Relaxed point defects in ZrMnFe (Imma)

Each is one defect in a periodic cell, named by the atoms that it adds and removes. Nearby atoms may have rearranged, and its site needn't be the most stable one. Unless it was free, the lattice is the bulk crystal's, which may come from another functional.

One Zr vacancy (Fe16Mn16Zr15, net moment 64.1 μB), relaxed in r2SCAN:
47
Lattice="-9.9522 0 0 4.9761 -5.1866 -7.1265 -4.9761 -5.1866 7.1265" pbc="T T T"
Zr 0 -3.89 -4.48
Mn -7.45 -7.782 -3.554
Mn -2.502 -7.782 -3.554
Mn -2.44 -5.211 -3.532
Mn 2.44 -5.211 -3.532
Zr -4.976 -6.349 -2.776
Zr 0 -6.487 -2.685
Fe -8.688 -9.077 -1.763
Fe -6.222 -9.077 -1.778
Fe -3.73 -9.077 -1.778
Fe -1.264 -9.077 -1.763
Fe -8.708 -3.89 -1.777
Fe -1.244 -3.89 -1.777
Fe -6.257 -3.89 -1.697
Fe -3.695 -3.89 -1.697
Zr -7.45 -6.5 -0.88
Zr -2.502 -6.5 -0.88
Zr -7.45 -1.28 -0.88
Zr -2.502 -1.28 -0.88
Mn 0 -7.727 -0.055
Mn 0 -0.053 -0.055
Mn -4.976 -10.367 -0.004
Mn -4.976 -7.786 -0.004
Mn -4.976 -5.188 0.008
Mn 0 -5.172 -0.023
Mn -4.976 -2.592 0.008
Mn 0 -2.608 -0.023
Zr -7.465 -3.89 0.882
Zr -2.487 -3.89 0.882
Zr -7.585 -9.077 0.957
Zr -2.368 -9.077 0.957
Fe -8.694 -6.412 1.744
Fe -1.258 -6.412 1.744
Fe -8.694 -1.368 1.744
Fe -1.258 -1.368 1.744
Fe -6.23 -6.482 1.782
Fe -3.723 -6.482 1.782
Fe -6.23 -1.297 1.782
Fe -3.723 -1.297 1.782
Zr -9.952 -3.89 2.696
Zr -4.976 -3.89 2.691
Mn -7.416 -7.755 3.594
Mn -2.536 -7.755 3.594
Mn -12.426 -5.184 3.572
Mn -7.478 -5.184 3.572
Zr -9.952 -6.618 4.351
Zr -4.976 -6.48 4.442

One Mn vacancy (Fe16Mn15Zr16, net moment 58.3 μB), relaxed in r2SCAN:
47
Lattice="-9.9522 0 0 4.9761 -5.1866 -7.1265 -4.9761 -5.1866 7.1265" pbc="T T T"
Fe -3.736 -6.434 -5.363
Fe 3.736 -6.434 -5.363
Zr 0 -3.905 -4.455
Zr -4.976 -3.855 -4.387
Mn -7.455 -5.19 -3.557
Mn -2.497 -5.19 -3.557
Mn -2.488 -2.593 -3.563
Mn 2.488 -2.593 -3.563
Zr -4.976 -6.475 -2.67
Zr 0 -6.493 -2.682
Fe -6.233 -9.072 -1.765
Fe -3.719 -9.072 -1.765
Fe -6.226 -3.885 -1.774
Fe -3.727 -3.885 -1.774
Fe -1.245 -3.889 -1.785
Fe 1.245 -3.889 -1.785
Zr -7.459 -6.486 -0.87
Zr -2.493 -6.486 -0.87
Zr -7.453 -1.306 -0.906
Zr -2.5 -1.306 -0.906
Mn -9.952 -7.809 0.041
Mn -4.976 -7.786 0.008
Mn -4.976 -5.187 0
Mn 0 -5.187 0
Mn -4.976 -2.587 -0.008
Mn 0 -2.565 -0.041
Mn -4.976 0 0
Zr -7.453 -9.068 0.906
Zr -2.5 -9.068 0.906
Zr -7.459 -3.887 0.87
Zr -2.493 -3.887 0.87
Fe -11.197 -6.484 1.785
Fe -8.707 -6.484 1.785
Fe -6.226 -6.488 1.774
Fe -3.727 -6.488 1.774
Fe -6.233 -1.302 1.765
Fe -3.719 -1.302 1.765
Zr -9.952 -3.88 2.682
Zr -4.976 -3.899 2.67
Mn -7.455 -5.184 3.557
Mn -2.497 -5.184 3.557
Mn -7.464 -2.593 3.563
Mn -2.488 -2.593 3.563
Zr -4.976 -6.519 4.387
Zr -9.952 -6.468 4.455
Fe -13.688 -3.94 5.363
Fe -6.216 -3.94 5.363

One Fe vacancy (Fe15Mn16Zr16, net moment 59.1 μB), relaxed in r2SCAN:
47
Lattice="-9.9522 0 0 4.9761 -5.1866 -7.1265 -4.9761 -5.1866 7.1265" pbc="T T T"
Mn -4.975 -5.181 -7.115
Mn -0.008 -5.182 -7.119
Fe -3.734 -6.475 -5.337
Zr -5.006 -3.89 -4.459
Zr -0.001 -3.89 -4.435
Mn -7.458 -5.196 -3.554
Mn -2.497 -5.213 -3.533
Zr -4.993 -6.557 -2.698
Zr 0.002 -6.499 -2.681
Fe -1.244 -9.077 -1.779
Fe -6.28 -3.89 -1.796
Fe -1.184 -3.89 -1.767
Fe 1.244 -3.89 -1.782
Zr -2.471 -6.557 -0.865
Zr -7.466 -6.499 -0.882
Zr -7.466 -1.281 -0.882
Zr -2.471 -1.223 -0.865
Mn -9.951 -7.786 0.012
Mn -4.984 -7.785 0.008
Mn -4.967 -5.213 -0.031
Mn -0.006 -5.196 -0.009
Mn -4.967 -2.567 -0.031
Mn -0.006 -2.584 -0.009
Zr -7.475 -9.077 0.891
Zr -2.491 -9.077 0.902
Zr -7.463 -3.89 0.872
Zr -2.458 -3.89 0.895
Fe -8.71 -6.491 1.789
Fe -6.22 -6.483 1.782
Fe -3.73 -6.475 1.774
Fe -1.244 -6.483 1.782
Fe -6.22 -1.297 1.782
Fe -3.73 -1.305 1.774
Fe -1.244 -1.297 1.782
Zr -9.949 -3.89 2.661
Zr -4.965 -3.89 2.672
Mn -12.434 -7.77 3.572
Mn -7.473 -7.754 3.594
Mn -7.456 -5.182 3.555
Mn -2.489 -5.181 3.551
Mn -7.456 -2.598 3.555
Mn -2.489 -2.599 3.551
Zr -4.975 -6.467 4.445
Zr -9.969 -6.41 4.428
Fe -11.196 -3.89 5.343
Fe -8.708 -3.89 5.345
Fe -3.732 -3.89 5.345
